Relaxed structures from a DFT study of tBuNH2 adsorbed on hydroxylated monoclinic ZrO2(-111), with 4.5 bridging OH per nm²

They can include metastable forms and reference structures, such as a clean host or a free molecule. Learned potentials proposed many of the starting structures, and made any amorphous part.

A slab (C4H23NO78Zr36), relaxed in r2SCAN+rVV10 with the first 45 atoms held:
142
Lattice="11.9703 0 0 -4.9808 11.1149 0 0 0 31" pbc="T T F"
H 0.136 2.003 5.001
H 6.455 5.707 5.001
H 0.808 9.414 5
H 7.439 2.711 5.131
H 1.79 6.416 5.131
H -3.862 10.115 5.135
O -0.314 2.757 5.399
O 6.005 6.461 5.4
O 0.357 10.167 5.4
O 7.946 3.331 5.665
O 2.297 7.037 5.664
O -3.355 10.739 5.665
O 10.665 0.424 6.316
O 5.014 4.129 6.315
O -0.636 7.834 6.316
O 4.149 0.677 6.63
O 8.146 0.699 6.563
Zr 9.684 2.355 6.648
O -1.501 4.382 6.631
O 2.496 4.404 6.561
Zr 4.033 6.059 6.648
O -3.155 8.109 6.562
O 4.819 8.087 6.63
Zr -1.617 9.764 6.647
Zr 3.741 2.632 7.046
Zr -1.91 6.337 7.046
Zr 4.411 10.042 7.046
Zr 6.226 0.108 7.101
Zr 0.575 3.813 7.1
Zr 6.894 7.518 7.101
O 1.75 2.014 7.175
O 8.07 5.719 7.178
O 2.42 9.424 7.178
Zr 0.501 0.4 7.405
Zr 6.821 4.106 7.405
Zr 1.17 7.811 7.405
O 5.89 2.14 7.743
O 0.24 5.845 7.743
O 6.559 9.55 7.743
O -0.659 2.231 8.026
O 5.661 5.936 8.027
O 0.011 9.641 8.027
O 8.57 3.07 8.241
O 2.919 6.775 8.241
O -2.731 10.48 8.24
O 3.799 3.01 8.989
O -1.849 6.721 8.985
O 4.463 10.427 8.994
O 6.694 0.197 9.328
O 1.037 3.9 9.314
O 7.349 7.61 9.319
O 0.242 0.318 9.545
O 6.56 4.015 9.546
O 0.913 7.726 9.546
Zr 5.569 2.026 9.846
Zr -0.086 5.734 9.843
Zr 6.213 9.454 9.867
O 4.249 0.465 10.006
O -1.406 4.172 10.003
O 4.91 7.871 10.013
Zr -0.283 2.341 10.166
Zr 6.037 6.046 10.161
Zr 0.392 9.754 10.169
Zr 8.62 3.558 10.256
Zr 2.967 7.259 10.263
Zr -2.678 10.967 10.254
O 9.744 1.733 10.423
O 4.09 5.428 10.417
O -1.556 9.137 10.418
Zr 8.45 0.149 10.618
Zr 2.776 3.863 10.583
Zr -2.877 7.571 10.571
O 1.779 1.875 10.88
O 8.092 5.585 10.869
O 2.446 9.283 10.897
O 7.309 1.992 11.127
O 1.649 5.695 11.112
O -3.993 9.409 11.105
O 4.54 2.874 11.444
O -1.11 6.583 11.438
O 5.208 10.287 11.471
O -0.211 2.862 12.186
O 6.09 6.531 12.189
O 0.438 10.247 12.197
O 8.985 3.694 12.386
O 3.335 7.351 12.396
O -2.302 11.078 12.389
O 8.086 0.043 12.734
O 2.446 3.751 12.693
O -3.205 7.459 12.671
Zr 1.521 1.777 13.007
Zr 7.84 5.494 13.012
Zr 2.193 9.186 13.027
O 0.263 0.183 13.221
Zr 7.758 2.098 13.319
O 6.583 3.887 13.26
Zr 2.113 5.786 13.329
O 0.932 7.587 13.268
Zr -3.549 9.493 13.293
Zr 4.595 3.256 13.382
Zr -1.056 6.975 13.373
Zr 5.258 10.687 13.487
O 9.826 1.572 13.727
Zr -1.359 3.573 13.755
O 4.188 5.216 13.801
Zr 4.971 7.236 13.775
O -1.481 8.93 13.801
O 6.53 8.865 13.836
Zr -0.69 10.947 13.781
O 5.835 1.495 13.881
O 0.187 5.194 13.869
O 3.308 1.759 14.124
O -2.333 5.488 14.115
O 3.986 9.138 14.115
O 0.351 2.542 14.785
O 6.711 6.264 14.767
O 1.042 9.973 14.769
O 8.659 3.161 15.034
O 2.981 6.824 15.042
O -2.687 10.559 15.036
H 7.223 6.924 15.247
H 0.865 3.184 15.287
H 1.529 10.651 15.251
H 1.91 0.255 15.387
H 8.207 3.917 15.425
H 2.512 7.575 15.426
H 11.234 0.893 15.722
N 5.985 11.024 15.797
H 6.859 10.506 15.856
H 3.331 10.749 16.047
H 4.692 8.778 16.506
H 8.796 1.269 16.555
C 8.786 0.215 16.843
C 5.22 10.801 17.053
C 5.192 9.3 17.324
H 6.206 8.905 17.433
H 8.192 0.099 17.752
H 10.907 1.499 18.009
C 10.879 0.424 18.206
H 4.648 9.091 18.246
H 11.905 0.072 18.339
H 10.341 0.265 19.143

A slab (C4H23NO78Zr36), relaxed in r2SCAN+rVV10 with the first 45 atoms held:
142
Lattice="11.9703 0 0 -4.9808 11.1149 0 0 0 31" pbc="T T F"
H 0.136 2.003 5.001
H 6.455 5.707 5.001
H 0.808 9.414 5
H 7.439 2.711 5.131
H 1.79 6.416 5.131
H -3.862 10.115 5.135
O -0.314 2.757 5.399
O 6.005 6.461 5.4
O 0.357 10.167 5.4
O 7.946 3.331 5.665
O 2.297 7.037 5.664
O -3.355 10.739 5.665
O 10.665 0.424 6.316
O 5.014 4.129 6.315
O -0.636 7.834 6.316
O 4.149 0.677 6.63
O 8.146 0.699 6.563
Zr 9.684 2.355 6.648
O -1.501 4.382 6.631
O 2.496 4.404 6.561
Zr 4.033 6.059 6.648
O -3.155 8.109 6.562
O 4.819 8.087 6.63
Zr -1.617 9.764 6.647
Zr 3.741 2.632 7.046
Zr -1.91 6.337 7.046
Zr 4.411 10.042 7.046
Zr 6.226 0.108 7.101
Zr 0.575 3.813 7.1
Zr 6.894 7.518 7.101
O 1.75 2.014 7.175
O 8.07 5.719 7.178
O 2.42 9.424 7.178
Zr 0.501 0.4 7.405
Zr 6.821 4.106 7.405
Zr 1.17 7.811 7.405
O 5.89 2.14 7.743
O 0.24 5.845 7.743
O 6.559 9.55 7.743
O -0.659 2.231 8.026
O 5.661 5.936 8.027
O 0.011 9.641 8.027
O 8.57 3.07 8.241
O 2.919 6.775 8.241
O -2.731 10.48 8.24
O 3.788 2.99 8.997
O -1.85 6.722 8.987
O 4.463 10.425 8.979
O 6.675 0.201 9.314
O 1.039 3.889 9.329
O 7.35 7.592 9.305
O 0.249 0.322 9.541
O 6.561 4.018 9.543
O 0.91 7.721 9.546
Zr 5.556 2.03 9.846
Zr 6.232 9.437 9.836
Zr -0.089 5.738 9.855
O -1.399 4.175 10.022
O 4.921 7.872 10.039
O 4.245 0.46 10.065
Zr -0.279 2.335 10.172
Zr 6.039 6.036 10.168
Zr 0.397 9.745 10.165
Zr 8.621 3.563 10.256
Zr 2.971 7.249 10.254
Zr -2.687 10.947 10.285
O 9.738 1.742 10.404
O 4.081 5.418 10.397
O -1.553 9.139 10.437
Zr 8.426 0.172 10.57
Zr 2.772 3.854 10.603
Zr -2.879 7.572 10.573
O 1.78 1.842 10.926
O 8.106 5.583 10.882
O 2.47 9.28 10.853
O 7.303 2.004 11.113
O 1.651 5.693 11.121
O -4.009 9.4 11.074
O -1.104 6.614 11.445
O 5.235 10.365 11.403
O 4.554 2.9 11.451
O -0.229 2.804 12.2
O 6.073 6.444 12.191
O 0.479 10.213 12.19
O 8.991 3.666 12.398
O 3.338 7.349 12.392
O -2.373 11.025 12.522
O 8.104 0.044 12.666
O 2.433 3.735 12.704
O -3.195 7.461 12.675
Zr 7.831 5.483 13.029
Zr 2.222 9.167 12.999
Zr 1.504 1.765 13.064
Zr 7.803 2.09 13.323
O 6.599 3.873 13.332
Zr 2.095 5.775 13.342
O 0.929 7.589 13.279
Zr 5.246 10.652 13.349
Zr 4.597 3.259 13.391
Zr -1.069 7.009 13.389
Zr -3.584 9.413 13.395
O 0.276 0.147 13.519
O 6.37 8.829 13.58
O 5.866 1.477 13.848
O 9.831 1.514 13.8
Zr -1.346 3.581 13.784
O 0.156 5.202 13.802
O 4.176 5.197 13.81
Zr 4.957 7.241 13.771
Zr -0.576 10.992 13.778
O -1.487 8.997 13.909
O 3.332 1.728 14.11
O -2.334 5.502 14.115
O 3.973 9.189 14.142
O 1.198 9.96 14.732
O 0.352 2.615 14.783
O 6.742 6.352 14.757
O 8.7 3.157 15.042
O 2.995 6.847 15.024
H 7.293 7.016 15.196
H 1.728 10.589 15.231
H 0.084 1.847 15.299
H 8.251 3.917 15.432
H 2.547 7.615 15.397
O -3.632 9.255 15.455
H 7.475 9.417 15.846
H -2.077 10.124 16.024
N -1.168 10.608 16.082
H -0.488 9.863 16.224
H 2.614 1.915 16.333
H 5.177 1.802 16.37
H 1.681 0.676 17.189
C 2.591 1.282 17.219
C 3.818 0.379 17.28
H 5.981 0.556 17.334
C 5.1 1.204 17.279
H 2.546 1.916 18.106
H 5.128 1.872 18.141
H -2.124 10.002 18.528
C -1.224 10.622 18.536
H -0.355 9.961 18.594
H 3.741 0.124 19.436

A slab (C4H23NO78Zr36), relaxed in r2SCAN+rVV10 with the first 45 atoms held:
142
Lattice="11.9703 0 0 -4.9808 11.1149 0 0 0 31" pbc="T T F"
H 0.136 2.003 5.001
H 6.455 5.707 5.001
H 0.808 9.414 5
H 7.439 2.711 5.131
H 1.79 6.416 5.131
H -3.862 10.115 5.135
O -0.314 2.757 5.399
O 6.005 6.461 5.4
O 0.357 10.167 5.4
O 7.946 3.331 5.665
O 2.297 7.037 5.664
O -3.355 10.739 5.665
O 10.665 0.424 6.316
O 5.014 4.129 6.315
O -0.636 7.834 6.316
O 4.149 0.677 6.63
O 8.146 0.699 6.563
Zr 9.684 2.355 6.648
O -1.501 4.382 6.631
O 2.496 4.404 6.561
Zr 4.033 6.059 6.648
O -3.155 8.109 6.562
O 4.819 8.087 6.63
Zr -1.617 9.764 6.647
Zr 3.741 2.632 7.046
Zr -1.91 6.337 7.046
Zr 4.411 10.042 7.046
Zr 6.226 0.108 7.101
Zr 0.575 3.813 7.1
Zr 6.894 7.518 7.101
O 1.75 2.014 7.175
O 8.07 5.719 7.178
O 2.42 9.424 7.178
Zr 0.501 0.4 7.405
Zr 6.821 4.106 7.405
Zr 1.17 7.811 7.405
O 5.89 2.14 7.743
O 0.24 5.845 7.743
O 6.559 9.55 7.743
O -0.659 2.231 8.026
O 5.661 5.936 8.027
O 0.011 9.641 8.027
O 8.57 3.07 8.241
O 2.919 6.775 8.241
O -2.731 10.48 8.24
O 3.796 3.019 8.977
O -1.862 6.697 8.995
O 4.471 10.428 8.989
O 6.683 0.182 9.306
O 1.024 3.906 9.312
O 7.358 7.595 9.33
O 0.24 0.311 9.545
O 6.568 4.027 9.543
O 0.911 7.724 9.544
Zr 5.564 2.027 9.836
Zr -0.095 5.735 9.844
Zr 6.23 9.444 9.855
O 4.252 0.462 10.029
O 4.921 7.878 10.02
O -1.406 4.165 10.061
Zr -0.273 2.335 10.165
Zr 6.041 6.04 10.176
Zr 0.388 9.742 10.168
Zr 8.615 3.537 10.287
Zr 2.971 7.27 10.255
Zr -2.678 10.957 10.251
O 9.751 1.727 10.44
O 4.089 5.447 10.407
O -1.569 9.125 10.4
Zr 8.423 0.161 10.577
Zr 2.775 3.877 10.566
Zr -2.878 7.56 10.601
O 1.801 1.873 10.847
O 8.1 5.548 10.927
O 2.456 9.29 10.882
O 7.296 1.988 11.072
O 1.651 5.71 11.108
O -4 9.401 11.119
O 4.551 2.938 11.402
O -1.099 6.603 11.448
O 5.216 10.309 11.453
O -0.186 2.812 12.188
O 6.086 6.517 12.207
O 0.427 10.161 12.191
O 3.338 7.375 12.394
O -2.301 11.063 12.386
O 8.949 3.613 12.524
O 8.11 0.054 12.684
O 2.452 3.754 12.664
O -3.216 7.45 12.703
Zr 1.56 1.764 12.993
Zr 2.185 9.189 13.026
Zr 7.821 5.463 13.064
O 0.262 0.186 13.246
Zr 4.578 3.253 13.346
Zr 2.147 5.799 13.314
O 0.944 7.584 13.317
Zr -3.549 9.493 13.329
Zr 7.72 2.012 13.392
O 6.586 3.857 13.416
Zr -1.056 6.971 13.386
Zr 5.26 10.718 13.396
O 5.709 1.427 13.602
Zr -1.239 3.587 13.781
O 0.21 5.19 13.847
O 4.179 5.233 13.779
Zr 4.968 7.269 13.794
O -1.476 8.908 13.817
Zr -0.687 10.956 13.771
O 9.82 1.583 13.923
O 6.5 8.929 13.874
O 3.307 1.784 14.139
O -2.325 5.446 14.114
O 3.997 9.194 14.108
O 0.535 2.544 14.726
O 6.695 6.315 14.781
O 1.092 10.05 14.758
O 3.032 6.859 15.037
O -2.664 10.563 15.021
H 1.063 3.157 15.247
H 1.631 10.71 15.214
H 7.202 6.941 15.308
H 1.871 0.218 15.39
H 2.579 7.616 15.428
O 7.679 1.986 15.451
H 6.83 2.204 15.843
H 9.22 2.813 16.036
N 10.166 3.227 16.087
H 10.787 2.429 16.212
H -0.177 5.346 16.403
H 9.28 5.786 16.377
H 8.174 4.654 17.155
C 9.152 5.136 17.24
C -1.708 4.093 17.295
C -0.338 4.763 17.312
H 0.46 4.017 17.387
H -0.248 5.427 18.173
H 9.161 5.737 18.151
H 9.119 2.716 18.521
C 10.088 3.219 18.539
H -1.101 2.456 18.59
H 10.146 3.823 19.448

A slab (C4H23NO78Zr36), relaxed in r2SCAN+rVV10 with the first 45 atoms held:
142
Lattice="11.9703 0 0 -4.9808 11.1149 0 0 0 31" pbc="T T F"
H 0.136 2.003 5.001
H 6.455 5.707 5.001
H 0.808 9.414 5
H 7.439 2.711 5.131
H 1.79 6.416 5.131
H -3.862 10.115 5.135
O -0.314 2.757 5.399
O 6.005 6.461 5.4
O 0.357 10.167 5.4
O 7.946 3.331 5.665
O 2.297 7.037 5.664
O -3.355 10.739 5.665
O 10.665 0.424 6.316
O 5.014 4.129 6.315
O -0.636 7.834 6.316
O 4.149 0.677 6.63
O 8.146 0.699 6.563
Zr 9.684 2.355 6.648
O -1.501 4.382 6.631
O 2.496 4.404 6.561
Zr 4.033 6.059 6.648
O -3.155 8.109 6.562
O 4.819 8.087 6.63
Zr -1.617 9.764 6.647
Zr 3.741 2.632 7.046
Zr -1.91 6.337 7.046
Zr 4.411 10.042 7.046
Zr 6.226 0.108 7.101
Zr 0.575 3.813 7.1
Zr 6.894 7.518 7.101
O 1.75 2.014 7.175
O 8.07 5.719 7.178
O 2.42 9.424 7.178
Zr 0.501 0.4 7.405
Zr 6.821 4.106 7.405
Zr 1.17 7.811 7.405
O 5.89 2.14 7.743
O 0.24 5.845 7.743
O 6.559 9.55 7.743
O -0.659 2.231 8.026
O 5.661 5.936 8.027
O 0.011 9.641 8.027
O 8.57 3.07 8.241
O 2.919 6.775 8.241
O -2.731 10.48 8.24
O 3.8 3.007 8.99
O -1.852 6.722 8.986
O 4.464 10.426 8.994
O 6.695 0.197 9.329
O 1.038 3.899 9.312
O 7.35 7.612 9.32
O 0.243 0.316 9.546
O 6.562 4.016 9.546
O 0.911 7.724 9.546
Zr 5.569 2.025 9.845
Zr -0.088 5.735 9.844
Zr 6.216 9.452 9.866
O 4.25 0.463 10.012
O -1.406 4.172 10
O 4.911 7.871 10.015
Zr -0.281 2.339 10.161
Zr 6.036 6.047 10.162
Zr 0.393 9.752 10.17
Zr 8.621 3.562 10.254
Zr 2.967 7.256 10.262
Zr -2.678 10.963 10.257
O 9.744 1.735 10.416
O 4.09 5.426 10.414
O -1.556 9.135 10.418
Zr 8.452 0.148 10.616
Zr 2.776 3.861 10.584
Zr -2.879 7.571 10.579
O 1.785 1.87 10.878
O 8.088 5.59 10.872
O 2.447 9.28 10.892
O 7.312 1.993 11.126
O 1.647 5.691 11.11
O -3.994 9.41 11.114
O 4.551 2.882 11.445
O -1.116 6.579 11.443
O 5.207 10.288 11.467
O -0.191 2.875 12.17
O 6.084 6.526 12.193
O 0.435 10.234 12.198
O 8.973 3.709 12.387
O 3.33 7.344 12.394
O -2.304 11.075 12.396
O 8.076 0.03 12.733
O 2.451 3.749 12.692
O -3.208 7.459 12.684
Zr 1.529 1.777 13.009
Zr 7.837 5.499 13.02
Zr 2.19 9.177 13.024
O 0.269 0.185 13.265
Zr 7.766 2.09 13.298
O 6.595 3.883 13.306
Zr 2.111 5.781 13.327
O 0.927 7.578 13.267
Zr -3.544 9.499 13.317
Zr 4.602 3.253 13.385
Zr -1.06 6.968 13.38
Zr 5.261 10.673 13.478
O 9.845 1.577 13.603
Zr -1.348 3.567 13.735
O 4.187 5.213 13.804
Zr 4.963 7.231 13.778
O -1.473 8.922 13.803
O 6.519 8.885 13.839
Zr -0.68 10.946 13.787
O 5.838 1.484 13.868
O 0.186 5.188 13.865
O 3.315 1.762 14.125
O -2.34 5.473 14.127
O 3.983 9.126 14.112
O 0.358 2.54 14.774
O 6.706 6.279 14.772
O 1.056 9.964 14.773
O 2.974 6.818 15.043
O -2.646 10.555 15.042
O 8.719 3.057 15.058
H 0.863 3.194 15.271
H 7.216 6.932 15.264
H 1.568 10.618 15.263
H 1.93 0.236 15.406
H 2.503 7.567 15.425
H 8.273 3.795 15.489
H 11.442 0.588 15.799
H 9.914 1.047 15.844
N 10.496 0.207 15.852
H 5.761 8.662 16.374
H 3.504 9.697 16.46
H 7.189 9.537 16.939
C 6.133 9.336 17.146
C 5.324 10.627 17.151
H 8.235 0.138 17.287
C 3.835 10.325 17.289
H 6.058 8.837 18.113
H -0.133 0.646 18.191
H 3.632 9.806 18.227
C 10.771 0.422 18.289
H 10.22 1.366 18.277
H 5.633 11.062 19.259

A slab (C4H23NO78Zr36), relaxed in r2SCAN+rVV10 with the first 45 atoms held:
142
Lattice="11.9703 0 0 -4.9808 11.1149 0 0 0 31" pbc="T T F"
H 0.136 2.003 5.001
H 6.455 5.707 5.001
H 0.808 9.414 5
H 7.439 2.711 5.131
H 1.79 6.416 5.131
H -3.862 10.115 5.135
O -0.314 2.757 5.399
O 6.005 6.461 5.4
O 0.357 10.167 5.4
O 7.946 3.331 5.665
O 2.297 7.037 5.664
O -3.355 10.739 5.665
O 10.665 0.424 6.316
O 5.014 4.129 6.315
O -0.636 7.834 6.316
O 4.149 0.677 6.63
O 8.146 0.699 6.563
Zr 9.684 2.355 6.648
O -1.501 4.382 6.631
O 2.496 4.404 6.561
Zr 4.033 6.059 6.648
O -3.155 8.109 6.562
O 4.819 8.087 6.63
Zr -1.617 9.764 6.647
Zr 3.741 2.632 7.046
Zr -1.91 6.337 7.046
Zr 4.411 10.042 7.046
Zr 6.226 0.108 7.101
Zr 0.575 3.813 7.1
Zr 6.894 7.518 7.101
O 1.75 2.014 7.175
O 8.07 5.719 7.178
O 2.42 9.424 7.178
Zr 0.501 0.4 7.405
Zr 6.821 4.106 7.405
Zr 1.17 7.811 7.405
O 5.89 2.14 7.743
O 0.24 5.845 7.743
O 6.559 9.55 7.743
O -0.659 2.231 8.026
O 5.661 5.936 8.027
O 0.011 9.641 8.027
O 8.57 3.07 8.241
O 2.919 6.775 8.241
O -2.731 10.48 8.24
O 3.797 3.012 8.987
O -1.855 6.719 8.987
O 4.468 10.423 8.99
O 6.688 0.198 9.319
O 1.034 3.897 9.315
O 7.354 7.607 9.319
O 0.243 0.316 9.546
O 6.562 4.019 9.546
O 0.91 7.724 9.546
Zr 5.562 2.03 9.844
Zr -0.09 5.735 9.843
Zr 6.23 9.443 9.849
O 4.246 0.465 10.009
O -1.406 4.168 10.012
O 4.915 7.875 10.014
Zr -0.282 2.339 10.168
Zr 6.035 6.045 10.166
Zr 0.388 9.751 10.168
Zr 8.619 3.556 10.263
Zr 2.966 7.262 10.264
Zr -2.68 10.967 10.264
O 9.742 1.728 10.42
O 4.091 5.429 10.417
O -1.558 9.136 10.421
Zr 8.428 0.157 10.589
Zr 2.773 3.864 10.583
Zr -2.877 7.572 10.585
O 1.778 1.874 10.886
O 8.096 5.581 10.884
O 2.446 9.286 10.884
O 7.302 1.994 11.12
O 1.648 5.694 11.107
O -3.998 9.408 11.114
O 4.541 2.886 11.437
O -1.115 6.585 11.439
O 5.217 10.298 11.449
O -0.219 2.842 12.192
O 6.094 6.54 12.193
O 0.439 10.25 12.191
O 8.989 3.662 12.399
O 3.339 7.348 12.39
O -2.303 11.074 12.402
O 8.1 0.049 12.689
O 2.447 3.753 12.69
O -3.205 7.465 12.691
Zr 1.533 1.777 13.027
Zr 7.845 5.488 13.02
Zr 2.187 9.192 13.028
O 0.935 7.583 13.247
O 0.268 0.184 13.268
Zr 7.764 2.075 13.327
O 6.594 3.885 13.277
Zr 2.114 5.787 13.324
Zr -3.53 9.502 13.334
Zr 4.599 3.261 13.376
Zr -1.051 6.971 13.376
Zr 5.267 10.675 13.394
O 5.831 1.505 13.844
O 9.837 1.533 13.787
Zr -1.342 3.552 13.772
O 4.189 5.221 13.807
Zr 4.967 7.238 13.778
O -1.455 8.926 13.806
Zr -0.657 10.95 13.797
O 0.19 5.196 13.868
O 6.519 8.906 13.878
O 3.325 1.767 14.126
O -2.327 5.473 14.112
O 3.998 9.149 14.085
O 1.104 10.007 14.744
O 0.386 2.564 14.772
O 6.716 6.277 14.766
O 2.976 6.84 15.033
O -2.647 10.55 15.04
O 8.671 3.167 15.056
H 7.221 6.942 15.247
H 1.713 10.612 15.228
H 0.898 3.206 15.276
H 1.88 0.192 15.43
H 8.232 3.945 15.419
H 2.5 7.588 15.412
H 5.04 10.16 15.975
H 8.208 1.552 16.077
N 7.809 0.649 16.349
H 10.455 0.763 16.282
C 5.101 10.951 16.728
H 6.928 0.882 16.806
H 3.051 9.161 16.908
C 8.707 0.042 17.364
H 5.823 10.621 17.477
C 3.134 9.815 17.777
H 2.137 9.943 18.207
H 9.26 1.93 18.278
H 3.764 9.325 18.521
C 8.84 0.966 18.578
H 7.863 1.145 19.034
H 9.493 0.53 19.337
